Relaxed point defects in MgF2 (Pa-3)

Each is one defect in a periodic cell, named by the atoms that it adds and removes. Nearby atoms may have rearranged, and its site needn't be the most stable one. Unless it was free, the lattice is the bulk crystal's, which may come from another functional.

O in place of one F atom (F63Mg32O, charge +3), loosely relaxed in r2SCAN:
96
Lattice="9.8715 0 0 0 9.8715 0 0 0 9.8715" pbc="T T T"
Mg 7.37 7.402 0.01
Mg 7.391 2.482 0.062
Mg 5.082 5.171 0.147
Mg 4.95 9.755 0.075
O 1.583 2.257 0.158
Mg 0.036 5.193 0.166
F 3.42 4.231 0.736
F 9.113 1.654 0.801
F 9.032 6.771 0.831
F 3.176 9.087 0.767
F 8.312 4.162 0.873
F 4.107 6.701 0.867
F 8.008 9.076 0.872
F 4.165 1.506 1.067
F 0.898 3.939 1.596
F 1.558 6.499 1.582
F 6.547 6.525 1.648
F 6.635 1.634 1.725
F 5.791 4.05 1.711
F 0.752 9.174 1.68
F 5.643 9.026 1.78
Mg 2.518 4.892 2.444
Mg 9.634 2.524 2.54
Mg 7.407 4.948 2.503
Mg 4.961 7.334 2.548
Mg 9.866 7.423 2.502
Mg 4.996 2.371 2.642
Mg 2.52 9.626 2.569
Mg 7.323 9.815 2.551
F 3.179 3.119 3.137
F 8.998 0.777 3.224
F 9.141 5.668 3.213
F 3.244 7.981 3.22
F 8.045 3.273 3.317
F 4.211 5.608 3.25
F 8.19 8.153 3.311
F 4.104 0.673 3.373
F 1.599 0.847 3.948
F 1.707 5.673 4.121
F 0.835 8.192 4.113
F 6.56 0.775 4.193
F 0.701 3.252 4.157
F 6.672 5.683 4.202
F 5.726 8.121 4.225
F 5.624 3.191 4.305
Mg 2.42 2.457 4.877
Mg 7.359 2.452 4.948
Mg 0.028 4.95 4.948
Mg 2.467 7.316 4.917
Mg 9.823 9.818 4.867
Mg 4.97 4.958 4.953
Mg 7.422 7.377 4.979
Mg 4.955 9.793 4.96
F 9.004 1.584 5.604
F 3.29 4.106 5.612
F 3.25 9.002 5.566
F 9.089 6.579 5.738
F 4.021 1.525 5.828
F 8.295 4.042 5.825
F 4.126 6.551 5.787
F 8.172 9.037 5.786
F 1.593 1.677 6.611
F 6.626 1.732 6.644
F 5.786 4.253 6.65
F 1.67 6.659 6.6
F 0.82 9.125 6.561
F 0.818 4.154 6.693
F 6.662 6.697 6.686
F 5.643 9.169 6.711
Mg 2.593 0.035 7.132
Mg 9.675 2.493 7.126
Mg 4.966 2.578 7.179
Mg 2.538 5.051 7.307
Mg 7.383 0.025 7.418
Mg 7.498 5.008 7.416
Mg 4.95 7.418 7.407
Mg 0.01 7.474 7.38
F 3.278 3.371 7.941
F 3.294 8.323 8.131
F 9.111 0.853 8.172
F 8.229 3.296 8.282
F 4.17 5.816 8.296
F 9.135 5.809 8.262
F 8.269 8.314 8.321
F 3.986 1.017 8.417
F 6.577 0.795 9.108
F 0.889 3.047 9.069
F 5.54 3.216 9.137
F 1.691 5.672 9.053
F 6.712 5.68 9.112
F 5.716 8.138 9.117
F 0.858 8.303 9.064
F 1.577 0.913 9.447
Mg 3.709 2.665 9.594
Mg 2.499 7.394 9.803
Mg 9.571 9.71 9.867

O in place of one F atom (F63Mg32O, charge +2, atomic moments summing to 0.9 μB), loosely relaxed in r2SCAN:
96
Lattice="9.8715 0 0 0 9.8715 0 0 0 9.8715" pbc="T T T"
Mg 0 0 0
Mg 4.93 9.83 0.012
F 3.272 4.16 0.711
F 9.062 6.591 0.735
F 4.179 1.67 0.837
F 9.281 1.711 0.836
F 8.275 4.074 0.833
F 3.261 9.049 0.849
F 8.23 9.054 0.817
F 4.061 6.538 0.884
F 6.796 1.596 1.61
F 6.602 6.588 1.643
F 1.588 6.785 1.593
F 5.76 4.051 1.667
F 0.85 4.169 1.712
F 5.726 9.069 1.708
F 0.805 9.259 1.713
O 1.877 2.312 1.91
Mg 2.541 5.275 2.253
Mg 7.39 4.954 2.438
Mg 9.805 7.449 2.42
Mg 5.207 2.263 2.45
Mg 5.009 7.354 2.505
Mg 7.409 9.805 2.496
Mg 9.608 2.553 2.576
Mg 2.493 9.586 2.64
F 2.796 2.891 2.805
F 4.188 5.559 3.227
F 9.105 5.688 3.19
F 4.095 0.742 3.254
F 9.022 0.802 3.298
F 8.003 3.282 3.317
F 3.316 7.989 3.297
F 8.178 8.156 3.269
F 1.701 5.744 4.044
F 1.661 0.838 4.128
F 6.52 0.861 4.083
F 5.53 3.212 4.133
F 6.607 5.724 4.129
F 0.837 8.25 4.074
F 0.711 3.251 4.162
F 5.732 8.204 4.181
Mg 9.835 0.001 4.946
Mg 4.945 4.932 4.944
Mg 0.016 4.98 4.919
Mg 4.904 -0.001 4.976
Mg 7.342 2.5 4.999
Mg 2.445 7.373 4.969
Mg 7.392 7.396 4.953
Mg 2.283 2.443 5.179
F 3.217 4.126 5.543
F 9.06 1.692 5.745
F 8.209 4.173 5.734
F 4.126 6.577 5.741
F 9.103 6.659 5.667
F 3.208 9.072 5.707
F 8.138 9.109 5.701
F 4.061 1.662 5.755
F 6.594 1.649 6.609
F 0.858 4.095 6.564
F 5.734 4.117 6.583
F 1.646 6.599 6.594
F 6.612 6.611 6.615
F 0.751 9.066 6.603
F 5.68 9.096 6.657
F 1.608 1.605 6.764
Mg 4.962 2.438 7.389
Mg 9.835 2.489 7.424
Mg 7.397 4.94 7.39
Mg 2.504 4.985 7.353
Mg 4.946 7.394 7.402
Mg 9.848 7.408 7.393
Mg 2.433 9.821 7.447
Mg 7.398 9.855 7.404
F 3.3 3.308 8.021
F 9.106 5.709 8.118
F 9.057 0.82 8.241
F 8.203 3.28 8.201
F 4.176 5.736 8.215
F 3.269 8.192 8.18
F 8.18 8.19 8.182
F 4.08 0.83 8.257
F 6.6 0.74 9.07
F 5.729 3.212 9.069
F 0.853 3.271 9.069
F 1.694 5.738 9.064
F 6.665 5.681 9.094
F 5.689 8.132 9.124
F 0.801 8.229 9.06
F 1.713 0.806 9.241
Mg 2.646 2.495 9.641
Mg 7.457 2.422 9.819
Mg 9.86 4.936 9.785
Mg 2.479 7.429 9.813
Mg 7.403 7.399 9.847
Mg 4.995 4.912 9.869

O in place of one F atom (F127Mg64O, charge -1), relaxed in r2SCAN:
192
Lattice="9.8715 9.8715 0 9.8715 0 -9.8715 0 9.8715 -9.8715" pbc="T T T"
Mg 12.304 12.298 -19.664
Mg 17.317 17.323 -19.725
Mg 10.127 10.126 -19.488
O 11.391 11.39 -18.224
F 15.599 14.022 -18.058
F 16.501 16.492 -18.058
Mg 12.3 9.951 -17.311
Mg 9.951 12.304 -17.316
Mg 14.819 17.276 -17.277
F 9.085 10.642 -16.465
F 13.135 13.135 -16.479
F 14.02 15.597 -16.493
F 18.06 18.048 -16.48
F 6.628 10.656 -15.601
F 10.667 13.134 -15.581
F 15.596 13.121 -15.594
F 11.556 15.599 -15.592
F 16.485 15.593 -15.592
F 15.595 18.059 -15.593
F 10.643 8.156 -15.54
F 11.572 10.632 -15.527
Mg 9.877 4.928 -14.785
Mg 7.405 7.408 -14.805
Mg 4.958 9.878 -14.816
Mg 9.881 9.864 -14.809
Mg 14.81 9.873 -14.803
Mg 7.429 12.338 -14.829
Mg 12.334 12.331 -14.815
Mg 17.276 12.338 -14.795
Mg 14.8 14.8 -14.815
F 9.08 6.609 -14.006
F 8.198 9.086 -14.014
F 13.143 9.079 -13.998
F 9.096 11.554 -14.014
F 14.022 11.556 -14.016
F 13.121 14.021 -14.018
F 18.058 14.023 -14.021
F 14.024 16.485 -14.022
F 10.655 4.143 -13.114
F 6.618 6.618 -13.127
F 11.561 6.61 -13.118
F 5.738 9.079 -13.136
F 10.662 9.091 -13.107
F 15.617 9.096 -13.116
F 6.625 11.562 -13.133
F 11.563 11.569 -13.102
F 16.491 11.557 -13.115
F 10.657 14.033 -13.117
F 15.593 14.024 -13.129
F 11.557 16.5 -13.124
Mg 7.406 4.939 -12.338
Mg 12.337 4.915 -12.314
Mg 4.939 7.405 -12.337
Mg 9.88 7.403 -12.336
Mg 14.821 7.417 -12.33
Mg 7.408 9.881 -12.341
Mg 12.342 9.877 -12.336
Mg 17.322 9.89 -12.298
Mg 9.877 12.348 -12.34
Mg 14.804 12.343 -12.34
Mg 7.412 14.821 -12.326
Mg 12.338 14.82 -12.339
Mg 9.89 17.317 -12.293
F 4.205 10.641 -11.59
F 9.092 10.663 -11.552
F 13.12 13.134 -11.553
F 18.046 13.136 -11.555
F 14.022 15.594 -11.557
F 13.136 18.059 -11.568
F 9.083 5.731 -11.545
F 8.196 8.197 -11.547
F 13.132 8.195 -11.542
F 14.017 10.664 -11.549
F 8.201 13.133 -11.548
F 9.097 15.604 -11.541
F 10.641 3.278 -10.658
F 6.607 5.738 -10.664
F 5.73 8.198 -10.659
F 10.663 8.192 -10.652
F 6.637 10.662 -10.652
F 16.468 10.681 -10.655
F 5.745 13.143 -10.664
F 10.659 13.132 -10.654
F 15.567 13.148 -10.659
F 11.556 15.612 -10.661
F 11.552 5.729 -10.646
F 15.603 8.202 -10.646
F 11.554 10.658 -10.649
F 6.627 15.617 -10.646
F 10.676 18.12 -10.632
Mg 9.862 4.935 -9.863
Mg 4.927 4.958 -9.866
Mg 2.438 7.44 -9.851
Mg 7.402 7.408 -9.863
Mg 12.347 7.403 -9.866
Mg 4.936 9.88 -9.88
Mg 9.872 9.872 -9.871
Mg 14.815 9.879 -9.863
Mg 7.407 12.342 -9.866
Mg 12.337 12.345 -9.874
Mg 17.227 12.375 -9.869
Mg 4.939 14.809 -9.87
Mg 9.881 14.816 -9.865
F 8.152 4.205 -9.101
F 13.134 4.161 -9.075
F 4.143 6.629 -9.088
F 9.09 6.636 -9.08
F 14.031 6.625 -9.085
F 3.28 9.083 -9.101
F 8.193 9.092 -9.08
F 13.132 9.09 -9.084
F 18.121 9.112 -9.067
F 4.216 11.569 -9.111
F 9.094 11.555 -9.085
F 14.006 11.559 -9.087
F 8.195 14.018 -9.08
F 13.122 14.025 -9.083
F 9.089 16.47 -9.063
F 8.916 1.745 -9.047
F 6.559 1.687 -8.182
F 5.711 4.163 -8.186
F 10.63 4.218 -8.172
F 1.691 6.559 -8.187
F 6.61 6.625 -8.182
F 11.568 6.641 -8.18
F 5.732 9.095 -8.191
F 10.657 9.094 -8.189
F 15.612 9.084 -8.188
F 6.641 11.562 -8.174
F 11.557 11.557 -8.186
F 10.656 14.007 -8.185
F 0.827 8.915 -8.13
Mg 7.441 0.023 -7.435
Mg 4.929 2.477 -7.4
Mg 2.471 4.93 -7.396
Mg 7.409 4.935 -7.396
Mg 12.33 4.927 -7.408
Mg 4.915 7.429 -7.406
Mg 9.876 7.407 -7.401
Mg 7.403 9.877 -7.395
Mg 12.344 9.87 -7.406
Mg 4.927 12.334 -7.412
Mg 9.87 12.337 -7.399
Mg 7.404 14.804 -7.401
Mg 9.875 17.228 -7.369
F 8.213 3.258 -6.627
F 4.151 5.73 -6.61
F 9.077 5.746 -6.6
F 3.245 8.213 -6.614
F 8.195 8.201 -6.61
F 13.133 8.19 -6.623
F 4.163 10.666 -6.609
F 9.09 10.66 -6.611
F 14.024 10.661 -6.621
F 8.19 13.12 -6.61
F 13.128 13.129 -6.615
F 9.085 15.567 -6.596
F 5.729 3.262 -5.72
F 1.685 5.713 -5.71
F 6.623 5.728 -5.715
F 5.727 8.193 -5.719
F 10.664 8.195 -5.726
F 6.627 10.657 -5.71
F 11.558 10.656 -5.737
F 10.66 13.123 -5.719
Mg 2.476 2.471 -4.942
Mg 4.946 4.947 -4.925
Mg 9.872 4.94 -4.933
Mg 2.476 7.411 -4.937
Mg 7.416 7.413 -4.922
Mg 12.342 7.403 -4.939
Mg 9.878 9.881 -4.927
F 4.161 1.685 -4.159
F 13.149 9.084 -4.176
F 3.26 4.152 -4.142
F 8.192 4.153 -4.145
F 4.156 6.624 -4.143
F 9.096 6.628 -4.126
F 8.202 9.097 -4.139
F 9.083 11.555 -4.131
F 1.685 1.689 -3.313
F 6.615 6.616 -3.256
F 10.681 9.088 -3.275
F 5.727 4.157 -3.247
Mg 4.935 2.475 -2.461
Mg 12.375 9.874 -2.516
Mg 0.021 2.438 -2.431
F 3.257 3.244 -1.659
F 4.152 5.727 -1.678
F 8.178 8.178 -1.694
F 9.111 10.677 -1.622
F 1.744 0.824 -0.956

O in place of one F atom (F127Mg64O, atomic moments summing to 0.8 μB), relaxed in r2SCAN:
192
Lattice="9.8715 9.8715 0 9.8715 0 -9.8715 0 9.8715 -9.8715" pbc="T T T"
F 10.654 9.098 -18.073
F 15.594 14.016 -18.064
F 16.489 16.487 -18.061
O 11.573 11.573 -18.04
Mg 7.402 9.87 -17.27
Mg 14.806 17.27 -17.274
F 9.075 10.663 -16.481
F 13.082 13.081 -16.533
F 14.017 15.574 -16.491
F 18.06 18.06 -16.489
F 10.658 8.189 -15.603
F 6.612 10.657 -15.592
F 10.646 13.125 -15.581
F 15.575 13.123 -15.597
F 11.551 15.594 -15.598
F 16.487 15.591 -15.595
F 15.593 18.057 -15.592
F 11.568 10.636 -15.549
Mg 7.405 7.402 -14.808
Mg 9.869 9.872 -14.809
Mg 12.329 12.332 -14.804
Mg 17.27 12.34 -14.808
Mg 14.81 14.809 -14.805
F 9.085 6.617 -14.022
F 8.189 9.084 -14.022
F 13.134 9.077 -14.014
F 9.084 11.553 -14.016
F 14.017 11.551 -14.021
F 13.123 14.017 -14.04
F 18.058 14.022 -14.021
F 14.02 16.487 -14.023
F 10.657 4.151 -13.131
F 6.615 6.614 -13.129
F 11.552 6.619 -13.126
F 5.721 9.085 -13.126
F 10.657 9.084 -13.128
F 15.596 9.085 -13.125
F 6.617 11.552 -13.124
F 11.553 11.559 -13.111
F 16.487 11.553 -13.126
F 10.658 14.024 -13.122
F 15.591 14.02 -13.127
F 11.554 16.488 -13.128
Mg 9.871 2.472 -12.341
Mg 7.402 4.935 -12.338
Mg 4.935 7.404 -12.341
Mg 9.871 7.404 -12.339
Mg 7.404 9.871 -12.339
Mg 12.339 9.871 -12.339
Mg 4.939 12.338 -12.342
Mg 9.871 12.341 -12.336
Mg 14.806 12.337 -12.341
Mg 12.341 14.806 -12.344
Mg 9.871 17.271 -12.341
Mg 12.336 19.739 -12.337
F 9.085 5.721 -11.554
F 8.189 8.188 -11.555
F 13.126 8.191 -11.551
F 4.141 10.658 -11.554
F 9.086 10.657 -11.552
F 14.023 10.657 -11.553
F 8.192 13.126 -11.552
F 13.128 13.128 -11.557
F 18.062 13.126 -11.554
F 9.084 15.593 -11.553
F 14.022 15.593 -11.557
F 13.126 18.061 -11.553
F 10.663 3.263 -10.667
F 6.617 5.721 -10.658
F 11.553 5.726 -10.659
F 5.722 8.189 -10.659
F 10.657 8.191 -10.657
F 15.593 8.19 -10.659
F 6.616 10.656 -10.659
F 11.556 10.655 -10.654
F 16.491 10.655 -10.66
F 5.729 13.132 -10.665
F 10.659 13.125 -10.655
F 15.595 13.123 -10.66
F 6.618 15.595 -10.657
F 11.556 15.592 -10.659
F 10.66 18.054 -10.662
F 1.67 10.654 -10.645
Mg 9.872 4.934 -9.874
Mg 2.473 7.402 -9.872
Mg 7.404 7.404 -9.872
Mg 12.341 7.407 -9.872
Mg 17.271 7.402 -9.872
Mg 4.935 9.869 -9.871
Mg 9.873 9.872 -9.871
Mg 14.808 9.87 -9.87
Mg 7.404 12.338 -9.871
Mg 12.34 12.338 -9.872
Mg 17.277 12.335 -9.875
Mg 9.873 14.808 -9.873
Mg 14.807 14.803 -9.873
F 9.098 1.67 -9.089
F 8.188 4.141 -9.085
F 13.124 4.162 -9.097
F 4.151 6.612 -9.086
F 9.084 6.615 -9.086
F 14.024 6.621 -9.084
F 3.263 9.075 -9.08
F 8.192 9.085 -9.086
F 13.125 9.088 -9.084
F 18.054 9.082 -9.084
F 4.193 11.566 -9.106
F 9.089 11.555 -9.087
F 14.024 11.554 -9.086
F 8.191 14.023 -9.086
F 13.125 14.02 -9.087
F 9.084 16.491 -9.088
F 6.623 1.68 -8.192
F 5.722 4.148 -8.191
F 10.636 4.195 -8.175
F 1.679 6.623 -8.191
F 6.619 6.617 -8.191
F 11.559 6.632 -8.19
F 5.728 9.083 -8.191
F 10.656 9.089 -8.188
F 15.592 9.084 -8.187
F 6.632 11.552 -8.184
F 11.555 11.555 -8.188
F 10.657 14.024 -8.189
Mg 4.937 2.467 -7.403
Mg 9.848 2.492 -7.398
Mg 2.469 4.936 -7.404
Mg 7.401 4.939 -7.405
Mg 12.332 4.939 -7.414
Mg 4.939 7.401 -7.404
Mg 9.871 7.404 -7.405
Mg 2.474 9.848 -7.38
Mg 7.407 9.87 -7.402
Mg 12.339 9.871 -7.403
Mg 4.939 12.328 -7.411
Mg 9.871 12.34 -7.405
Mg 7.402 14.805 -7.406
Mg 9.868 17.277 -7.408
F 8.176 3.262 -6.613
F 4.152 5.718 -6.62
F 9.076 5.73 -6.609
F 3.258 8.176 -6.61
F 8.191 8.192 -6.617
F 13.128 8.186 -6.615
F 4.163 10.645 -6.619
F 9.088 10.659 -6.618
F 14.02 10.656 -6.618
F 8.186 13.127 -6.615
F 13.125 13.125 -6.618
F 9.083 15.594 -6.62
F 5.718 3.251 -5.72
F 1.681 5.721 -5.723
F 6.614 5.722 -5.722
F 5.725 8.19 -5.722
F 10.657 8.191 -5.721
F 6.622 10.658 -5.719
F 11.554 10.656 -5.719
F 10.657 13.124 -5.723
Mg 2.467 2.468 -4.935
Mg 7.401 2.467 -4.932
Mg 4.934 4.934 -4.937
Mg 9.871 4.938 -4.933
Mg 2.467 7.401 -4.932
Mg 7.405 7.402 -4.937
Mg 12.337 7.402 -4.937
Mg 4.939 9.871 -4.933
Mg 9.87 9.873 -4.935
Mg 14.804 9.869 -4.936
Mg 9.87 14.807 -4.939
F 3.251 4.151 -4.153
F 4.15 6.614 -4.15
F 9.084 11.556 -4.151
F 4.148 1.68 -4.15
F 8.19 4.15 -4.147
F 9.085 6.618 -4.147
F 8.19 9.085 -4.15
F 13.124 9.083 -4.148
F 5.721 4.149 -3.257
F 6.618 6.617 -3.253
F 10.656 9.083 -3.252
F 1.68 1.679 -3.249
Mg 2.467 4.939 -2.47
Mg 7.402 4.935 -2.467
Mg 4.935 7.404 -2.47
Mg 7.402 9.871 -2.472
F 3.262 3.258 -1.695
F 4.15 5.724 -1.681
F 8.194 8.194 -1.677
F 9.082 10.659 -1.689
Mg 2.492 2.474 -0.023
Mg 4.938 4.938 0
Mg 9.852 9.851 -0.02

P in place of one F atom (F63Mg32P, charge -2), loosely relaxed in r2SCAN:
96
Lattice="9.8715 0 0 0 9.8715 0 0 0 9.8715" pbc="T T T"
Mg 7.304 2.468 0.013
Mg 2.47 7.416 0.012
Mg 7.402 7.478 0.015
Mg 0.15 0.147 0.147
F 4.467 1.746 0.47
F 3.251 4.385 0.576
F 4.234 6.722 0.69
F 8.977 1.754 0.796
F 8.045 4.181 0.753
F 9.057 6.64 0.781
F 3.312 9.056 0.807
F 8.254 9.14 0.789
F 5.64 4.116 1.64
F 5.816 9.027 1.572
F 6.608 1.674 1.744
F 0.472 4.464 1.745
F 1.747 6.605 1.674
F 6.623 6.598 1.684
F 0.799 8.973 1.753
P 2.063 2.066 2.061
Mg 4.747 2.376 2.404
Mg 2.405 4.745 2.377
Mg 4.937 7.433 2.423
Mg 7.418 0.012 2.468
Mg 9.725 2.593 2.499
Mg 7.3 4.906 2.482
Mg 0.015 7.301 2.469
Mg 2.5 9.721 2.595
F 4.116 5.83 3.122
F 4.387 0.575 3.248
F 8.204 8.2 3.243
F 9.059 0.807 3.308
F 8.128 3.304 3.263
F 3.266 8.123 3.304
F 8.931 5.786 3.387
F 3.627 3.626 3.625
F 5.833 3.122 4.113
F 1.642 5.637 4.116
F 6.51 5.658 4.147
F 5.756 8.149 4.124
F 6.725 0.69 4.231
F 0.755 8.043 4.181
F 0.579 3.25 4.385
F 1.747 0.47 4.464
Mg 2.378 2.405 4.746
Mg 4.781 4.779 4.779
Mg 7.436 2.423 4.934
Mg 2.484 7.296 4.906
Mg 7.411 7.317 4.901
Mg 9.835 9.778 4.928
Mg 9.838 4.962 5.012
Mg 5.014 9.836 4.962
F 4.118 1.641 5.637
F 4.149 6.507 5.658
F 8.208 8.994 5.735
F 9.03 1.573 5.811
F 3.125 4.115 5.832
F 8.151 4.124 5.753
F 9.072 6.602 5.802
F 3.389 8.928 5.786
F 5.66 4.147 6.507
F 1.677 1.745 6.606
F 6.6 1.684 6.621
F 1.686 6.621 6.599
F 6.605 6.603 6.603
F 0.783 9.054 6.64
F 5.806 9.07 6.6
F 0.691 4.233 6.723
Mg 2.47 0.013 7.301
Mg 4.908 2.482 7.297
Mg 4.903 7.409 7.317
Mg 7.481 0.016 7.399
Mg 0.014 2.468 7.415
Mg 2.424 4.935 7.433
Mg 7.319 4.901 7.409
Mg 0.017 7.399 7.478
F 4.184 0.753 8.042
F 3.307 3.264 8.126
F 4.126 5.753 8.149
F 8.202 3.243 8.201
F 8.996 5.736 8.207
F 3.246 8.202 8.2
F 8.201 8.2 8.199
F 9.143 0.789 8.252
F 5.789 3.387 8.929
F 1.757 0.795 8.976
F 1.574 5.813 9.028
F 5.738 8.206 8.995
F 6.642 0.78 9.053
F 0.808 3.309 9.055
F 6.603 5.803 9.07
F 0.791 8.252 9.14
Mg 2.595 2.498 9.723
Mg 9.779 4.927 9.833
Mg 4.964 5.012 9.836
Mg 4.93 9.833 9.777

P in place of one F atom (F63Mg32P), loosely relaxed in r2SCAN:
96
Lattice="9.8715 0 0 0 9.8715 0 0 0 9.8715" pbc="T T T"
F 4.45 1.742 0.641
F 9.09 1.674 0.749
F 3.285 4.247 0.685
F 8.196 4.098 0.826
F 4.192 6.624 0.789
F 9.067 6.612 0.774
F 3.305 9.02 0.838
F 8.186 9.082 0.789
F 6.731 1.669 1.721
F 5.731 4.113 1.656
F 0.642 4.455 1.741
F 6.63 6.617 1.678
F 1.722 6.734 1.67
F 0.75 9.094 1.678
F 5.76 9.055 1.683
P 1.902 1.9 1.903
Mg 5.007 2.357 2.42
Mg 2.42 5.007 2.357
Mg 9.855 7.388 2.443
Mg 9.615 2.646 2.49
Mg 7.367 4.969 2.454
Mg 4.975 7.359 2.482
Mg 7.415 9.853 2.496
Mg 2.495 9.622 2.64
F 3.042 3.048 3.047
F 4.126 5.59 3.201
F 4.248 0.686 3.283
F 9.02 0.839 3.302
F 8.035 3.338 3.329
F 8.998 5.777 3.316
F 3.328 8.04 3.337
F 8.205 8.2 3.266
F 5.586 3.201 4.127
F 1.657 5.731 4.112
F 6.558 5.714 4.137
F 0.819 8.192 4.103
F 6.623 0.789 4.194
F 0.682 3.285 4.248
F 5.753 8.174 4.169
F 1.746 0.637 4.457
Mg 4.907 4.908 4.908
Mg 7.419 7.377 4.932
Mg 9.828 9.87 4.934
Mg 2.353 2.422 5.005
Mg 7.361 2.48 4.975
Mg 9.855 4.974 4.962
Mg 2.451 7.368 4.968
Mg 4.961 9.855 4.973
F 3.202 4.125 5.591
F 4.11 1.656 5.731
F 4.136 6.558 5.713
F 9.097 6.644 5.74
F 8.177 9.07 5.725
F 9.055 1.684 5.759
F 8.171 4.171 5.753
F 3.319 8.997 5.779
F 6.615 1.68 6.632
F 5.713 4.137 6.559
F 0.786 4.196 6.627
F 1.678 6.633 6.617
F 6.613 6.615 6.615
F 0.772 9.069 6.614
F 5.742 9.1 6.645
F 1.669 1.724 6.732
Mg 4.965 2.454 7.367
Mg 9.852 2.496 7.414
Mg 7.376 4.933 7.419
Mg 2.48 4.975 7.359
Mg 4.93 7.422 7.373
Mg 9.867 7.407 7.424
Mg 2.442 9.857 7.387
Mg 7.428 9.869 7.403
F 3.336 3.328 8.041
F 4.103 0.819 8.191
F 9.083 0.789 8.187
F 8.2 3.268 8.207
F 9.069 5.728 8.178
F 4.17 5.755 8.172
F 3.267 8.207 8.202
F 8.193 8.196 8.194
F 0.836 3.304 9.02
F 5.775 3.315 9
F 1.679 0.751 9.092
F 6.615 0.77 9.068
F 6.646 5.738 9.101
F 1.686 5.759 9.056
F 0.786 8.184 9.085
F 5.725 8.176 9.069
Mg 2.64 2.495 9.624
Mg 9.869 4.935 9.827
Mg 7.387 2.443 9.853
Mg 4.973 4.961 9.853
Mg 2.494 7.416 9.852
Mg 7.406 7.424 9.866
Mg 4.935 9.829 9.868
Mg 9.861 9.859 9.859

P in place of one F atom (F63Mg32P, charge +2), loosely relaxed in r2SCAN:
96
Lattice="9.8715 0 0 0 9.8715 0 0 0 9.8715" pbc="T T T"
Mg 7.303 2.531 0.012
Mg 7.41 7.396 0.012
Mg 4.917 9.829 0.005
F 9.411 1.762 0.667
F 3.287 4.139 0.692
F 9.098 6.597 0.74
F 4.139 1.637 0.804
F 8.263 4.101 0.807
F 4.158 6.589 0.793
F 3.236 9.048 0.805
F 8.199 9.11 0.814
F 0.845 4.058 1.519
P 0.858 2.341 1.594
F 5.785 4.072 1.622
F 1.669 6.61 1.625
F 0.803 9.221 1.631
F 6.685 1.633 1.678
F 6.647 6.566 1.669
F 5.688 9.045 1.679
Mg 4.927 2.423 2.439
Mg 2.599 5.017 2.407
Mg 9.862 7.368 2.423
Mg 7.452 4.897 2.473
Mg 5.006 7.342 2.458
Mg 7.301 9.772 2.53
Mg 2.48 9.634 2.574
F 3.089 3.172 3.086
F 9.181 5.62 3.22
F 4.25 5.656 3.215
F 8.949 0.486 3.344
F 4.043 0.751 3.281
F 8.186 8.043 3.255
F 3.338 8.056 3.256
F 8.025 3.211 3.428
Mg 9.598 2.192 3.726
F 0.888 8.215 4.044
F 1.504 0.893 4.071
F 5.514 3.282 4.112
F 1.763 5.78 4.076
F 5.77 8.217 4.124
F 6.515 0.873 4.173
F 6.662 5.688 4.16
F 0.91 3.451 4.398
Mg 2.569 2.495 4.946
Mg 4.953 4.994 4.935
Mg 2.521 7.381 4.931
Mg 7.381 7.375 4.945
Mg 4.925 9.849 4.941
Mg 0.09 5.101 5.02
Mg 9.796 9.639 4.987
Mg 7.101 2.625 5.081
F 9.078 1.707 5.561
F 3.188 9.128 5.636
F 4.181 1.667 5.74
F 3.29 4.201 5.651
F 4.196 6.661 5.707
F 9.124 6.738 5.676
F 8.265 4.181 5.77
F 8.098 9.077 5.755
F 5.82 4.063 6.511
F 1.667 1.683 6.569
F 1.69 6.623 6.559
F 6.632 6.612 6.629
F 0.767 9.057 6.627
F 5.654 9.099 6.642
F 6.635 1.658 6.693
F 0.795 4.232 6.694
Mg 9.861 2.511 7.345
Mg 4.959 2.445 7.394
Mg 7.403 4.939 7.407
Mg 2.504 4.967 7.363
Mg 0.021 7.387 7.406
Mg 4.959 7.4 7.413
Mg 2.467 9.865 7.355
Mg 7.35 9.841 7.452
F 3.301 3.284 8.026
F 9.058 0.82 8.124
F 9.055 5.762 8.116
F 4.088 0.844 8.244
F 8.196 3.28 8.231
F 4.192 5.723 8.163
F 3.283 8.206 8.153
F 8.25 8.235 8.249
F 1.657 0.73 9.027
F 0.845 3.275 8.986
F 5.681 3.265 9.04
F 1.691 5.721 9.032
F 6.595 0.797 9.12
F 6.65 5.703 9.092
F 0.827 8.118 9.064
F 5.75 8.183 9.081
Mg 2.644 2.406 9.599
Mg 9.834 4.953 9.698
Mg 9.841 9.729 9.711
Mg 2.512 7.374 9.822
Mg 4.968 4.947 9.86
